Relaxed structures from a DFT study of these cases:
- a Se vacancy with added H near the interface of amorphous HfO2 on monolayer WSe2
- a Se vacancy near the interface of amorphous HfO2 on monolayer WSe2

They can include metastable forms and reference structures, such as a clean host or a free molecule. Learned potentials proposed many of the starting structures, and made any amorphous part.

A periodic cell (H9Hf50O104Se32W16, charge -1), relaxed in HSE06+D3(BJ):
211
Lattice="13.1978 0 0 0 11.4296 0 0 0 20.1295" pbc="T T T"
Se 8.691 0.679 1.546
Se 7.012 3.526 1.542
Se 8.679 6.405 1.542
Se 2.047 0.671 1.602
Se 5.349 0.7 1.584
Se 11.982 0.681 1.583
Se 0.421 3.53 1.586
Se 3.686 3.511 1.602
Se 10.355 3.525 1.56
Se 2.055 6.391 1.598
Se 5.32 6.383 1.566
Se 11.996 6.377 1.589
Se 0.419 9.247 1.584
Se 3.68 9.28 1.595
Se 7.035 9.272 1.559
Se 10.343 9.26 1.568
W 5.369 2.602 3.226
W 8.683 2.586 3.192
W 11.971 2.579 3.242
W 0.414 5.432 3.248
W 3.691 5.425 3.235
W 7.02 5.441 3.177
W 10.327 5.434 3.204
W 2.064 8.3 3.244
W 5.358 8.32 3.187
W 8.679 8.31 3.198
W 11.971 8.287 3.23
W 3.709 11.164 3.248
W 7.034 11.176 3.204
W 10.324 11.162 3.224
W 2.052 2.569 3.258
W 0.412 11.145 3.254
Se 7.05 3.553 4.838
Se 5.37 6.405 4.81
Se 8.662 6.393 4.832
Se 7.018 9.261 4.843
Se 2.061 0.663 4.913
Se 5.392 0.701 4.875
Se 8.672 0.695 4.866
Se 11.957 0.676 4.898
Se 0.406 3.536 4.906
Se 3.707 3.527 4.892
Se 10.305 3.543 4.87
Se 2.053 6.394 4.888
Se 11.951 6.385 4.891
Se 0.411 9.235 4.901
Se 3.732 9.249 4.882
Se 10.314 9.25 4.874
H 5.919 6.72 6.999
H 8.375 7.129 7.329
O 5.52 3.531 7.351
H 2.716 5.352 7.403
H 0.314 0.213 7.595
O 3.432 5.947 7.642
O 0.107 10.71 7.749
O 0.79 2.007 7.753
O 10.787 2.389 7.885
O 6.1 6.437 7.901
O 8.326 7.802 8.015
H 5.915 11.184 7.96
O 3.926 1.061 8.127
O 3.505 9.153 8.079
Hf 5.844 1.791 8.273
O 0.9 7.652 8.438
O 7.812 1.227 8.502
O 12.981 4.905 8.454
Hf 12.502 3.024 8.644
Hf 4.984 4.811 8.736
O 10.569 6.274 8.942
Hf 2.861 7.523 8.9
O 11.781 8.549 8.863
Hf 2.306 1.905 9
O 3.104 3.862 9.15
Hf 4.213 10.641 9.194
Hf 0.341 9.531 9.26
Hf 9.681 1.875 9.41
Hf 12.606 6.571 9.444
Hf 9.902 8.143 9.367
Hf 6.752 7.591 9.544
O 5.842 9.393 9.463
O 8.652 3.681 9.622
O 2.141 11.392 9.688
O 5.657 3.123 9.808
Hf 7.427 11.052 9.835
O 9.619 11.203 9.883
O 4.462 6.817 9.979
O 8.196 9.137 9.995
O 5.61 0.643 10.135
O 0.729 2.817 10.208
O 11.596 1.29 10.286
O 6.439 5.485 10.253
O 11.246 3.616 10.379
O 2.139 8.961 10.381
Hf 9.842 5.105 10.548
O 1.801 6.147 10.52
O 8.789 6.967 10.765
O 12.987 10.6 10.938
Hf 2.243 4.196 11.03
O 13.105 7.963 11.026
O 8.231 1.47 11.128
O 3.077 2.096 11.051
Hf 7.176 3.358 11.086
O 10.505 8.94 11.247
O 11.515 6.081 11.283
O 4.057 10.561 11.363
Hf 11.027 11.073 11.389
O 6.419 7.879 11.661
Hf 1.759 11.062 11.714
Hf 12.543 2.58 11.809
O 7.085 10.458 11.775
Hf 5.211 6.171 11.865
Hf 1.748 7.679 11.949
Hf 4.492 1.184 12.119
O 8.762 4.362 12.098
Hf 8.456 8.763 12.14
O 3.75 4.809 12.157
O 0.778 4.162 12.377
O 6.271 2.036 12.498
O 3.77 7.81 12.472
O 0.759 1.238 12.62
O 6.238 4.515 12.648
Hf 11.704 7.622 12.589
Hf 5.24 9.368 12.621
O 11.258 1.185 12.795
O 9.398 10.651 12.922
O 1.431 9.503 12.989
Hf 7.632 0.573 13.096
O 2.992 0.269 13.209
O 11.717 3.678 13.337
O 0.47 6.948 13.368
O 9.787 8.077 13.566
O 11.975 9.478 13.584
O 5.573 11.296 13.552
O 8.606 2.262 13.807
O 3.738 2.554 13.765
O 7.151 8.953 13.781
Hf 7.904 4.239 13.941
O 5.268 6.398 14.018
Hf 13.16 5.017 14.122
O 8.039 6.235 14.139
O 11.435 6.191 14.104
Hf 1.979 1.651 14.329
Hf 10.537 2.356 14.301
Hf 4.465 4.33 14.282
O 2.842 5.507 14.55
O 4.747 9.03 14.625
O 0.666 3.134 14.816
Hf 0.493 9.608 14.808
Hf 10.343 9.974 14.798
O 6.344 3.897 15.117
Hf 6.662 7.54 15.109
O 7.664 11.392 15.09
O 9.63 4.243 15.17
Hf 9.791 6.483 15.207
Hf 3.492 7.246 15.194
O 10.188 0.606 15.339
O 1.407 11.309 15.305
Hf 5.66 10.746 15.509
O 1.861 8.436 15.658
O 12.09 10.392 15.863
O 10.281 8.312 15.988
O 11.507 2.547 16.122
O 13.078 5.174 16.168
O 2.339 2.092 16.387
O 5.176 7.082 16.38
O 4.309 3.93 16.451
O 7.988 6.876 16.469
O 6.661 9.345 16.586
O 6.097 1.123 16.651
O 4.056 11.068 16.778
Hf 8.364 0.714 16.917
O 8.173 2.786 16.9
Hf 0.242 3.198 16.866
O 2.928 6.607 17.036
Hf 11.44 0.501 17.135
Hf 6.242 3.372 17.082
O 10.186 5.779 17.136
O 12.726 7.925 17.137
O 9.723 10.519 17.144
Hf 2.006 0.164 17.317
Hf 10.102 3.665 17.304
O 0.139 1.151 17.526
Hf 1.595 7.955 17.79
Hf 10.832 8.775 17.899
O 10.01 1.608 18.006
Hf 3.25 3.116 17.992
O 6.468 5.13 18.036
Hf 12.353 6.049 18.055
O 11.905 4.005 18.203
Hf 4.723 6.482 18.199
O 1.416 9.935 18.166
O 1.45 3.742 18.307
Hf 8.18 6.403 18.342
Hf 5.109 0.493 18.393
Hf 7.052 9.393 18.545
O 7.36 11.422 18.516
O 8.841 8.351 18.646
O 11.864 10.434 18.643
O 3.136 1.132 18.716
O 5.237 2.568 18.65
H 12.828 10.301 18.736
O 0.842 6.545 18.934
O 6.439 7.463 18.91
O 3.562 8.059 18.912
O 8.988 4.523 18.956
O 3.626 4.959 19.086
O 11.132 7.229 19.083
H 4.04 8.889 19.142
H 2.703 5.263 19.175
O 5.26 10.094 19.164
H 8.452 3.952 19.513
